Relaxed structures: GaSb/In0.125Ga0.875Sb on GaSb(110)

Each layer is strained to the substrate's lattice, and an alloy is one quasirandom cell.

A superlattice of the two layers (Ga60In4Sb64), relaxed in r2SCAN:
128
Lattice="8.6394 0 0 0 12.218 0 0 0 34.8025" pbc="T T T"
Sb 6.479 4.584 1.05
Ga 4.337 6.144 1.078
Ga 8.622 6.143 1.071
Sb 2.159 10.686 1.053
Sb 6.481 10.652 1.085
Ga 4.336 12.189 1.072
Ga 8.623 12.19 1.093
Sb 2.161 4.664 1.173
Sb 0.001 1.535 3.226
Sb 4.321 1.532 3.217
Ga 6.48 3.064 3.22
Sb 4.327 7.651 3.247
Sb 8.633 7.651 3.244
Ga 2.16 9.171 3.225
Ga 2.161 3.064 3.268
Ga 6.48 9.17 3.264
Ga 0.003 0.017 5.39
Ga 4.318 0.017 5.391
Sb 2.161 4.584 5.425
Sb 6.479 4.586 5.388
Ga 0.002 6.112 5.397
Ga 4.319 6.112 5.395
Sb 2.16 10.702 5.388
Sb 6.48 10.713 5.406
Sb 0.002 1.541 7.549
Sb 4.32 1.537 7.561
Ga 2.162 3.064 7.58
Ga 6.48 3.066 7.555
Sb 0 7.643 7.559
Sb 4.322 7.644 7.552
Ga 2.161 9.172 7.552
Ga 6.48 9.174 7.559
Ga 0 0.006 9.696
Ga 4.321 0.007 9.722
Sb 2.162 4.595 9.732
Sb 6.479 4.591 9.721
Ga 0 6.122 9.728
Ga 4.321 6.124 9.718
Sb 2.16 10.698 9.716
Sb 6.482 10.699 9.72
Sb 0.001 1.526 11.853
Sb 4.32 1.528 11.89
Ga 2.159 3.056 11.88
Ga 6.482 3.056 11.88
Sb 0 7.648 11.892
Sb 4.321 7.662 11.87
Ga 2.158 9.181 11.887
Ga 6.484 9.181 11.887
Ga 0 0.005 14.011
Sb 2.168 4.601 14.022
Sb 6.472 4.596 14.034
Ga 4.322 6.119 14.009
Ga 4.32 0.004 14.059
Ga -0.001 6.119 14.055
Sb 2.16 10.692 14.063
Sb 6.48 10.693 14.059
Sb 0.001 1.611 16.099
Sb 4.318 1.527 16.227
Ga 2.181 3.086 16.179
Ga 6.459 3.086 16.204
Sb -0.001 7.63 16.231
Sb 4.321 7.593 16.197
Ga 2.18 9.134 16.212
Ga 6.461 9.136 16.205
In 0.003 0.018 18.375
Ga 4.316 0.005 18.402
Sb 2.158 4.567 18.367
Sb 6.481 4.57 18.404
Ga 0.001 6.102 18.4
Ga 4.318 6.094 18.388
Sb 2.244 10.61 18.402
Sb 6.394 10.623 18.383
Sb 4.32 1.515 20.587
Ga 2.179 3.076 20.552
Ga 6.46 3.076 20.599
Sb 4.326 7.612 20.566
Sb 8.632 7.64 20.56
Ga 2.176 9.139 20.595
Ga 6.462 9.14 20.558
Sb 0 1.593 20.664
Sb 2.168 4.673 22.641
Ga 4.335 6.137 22.74
Ga 8.618 6.138 22.74
Sb 6.477 10.639 22.735
Ga 4.335 12.183 22.744
Ga 8.622 12.184 22.74
Sb 6.462 4.594 22.766
Sb 2.16 10.672 22.765
Sb 4.404 1.428 24.946
Sb 8.548 1.506 24.863
In 2.178 3.077 24.911
Ga 6.455 3.072 24.935
Sb 0.001 7.622 24.945
Sb 4.317 7.597 24.937
Ga 2.175 9.137 24.936
Ga 6.464 9.132 24.928
Sb 6.48 4.566 27.137
Ga 8.622 6.128 27.145
Sb 2.243 10.599 27.14
Sb 6.398 10.577 27.145
Sb 2.157 4.638 27.214
Ga 4.335 6.122 27.152
Ga 4.334 12.187 27.152
In 8.628 12.209 27.182
Sb 4.321 1.519 29.316
Ga 2.183 3.087 29.347
Ga 6.459 3.085 29.344
Sb 4.334 7.607 29.346
Sb 8.627 7.643 29.316
Ga 2.179 9.132 29.337
Ga 6.462 9.134 29.336
Sb 0.002 1.607 29.447
Sb 6.471 4.585 31.525
Sb 2.167 4.662 31.451
Ga 4.337 6.135 31.528
Ga 8.621 6.134 31.489
Sb 2.161 10.683 31.494
Sb 6.48 10.661 31.485
Ga 4.334 12.195 31.478
Ga 8.627 12.196 31.526
Sb 4.405 1.438 33.679
Sb 8.552 1.437 33.716
Ga 6.479 3.048 33.688
In 2.158 3.054 33.712
Sb 0.001 7.636 33.678
Sb 4.32 7.649 33.697
Ga 2.158 9.174 33.677
Ga 6.483 9.17 33.685
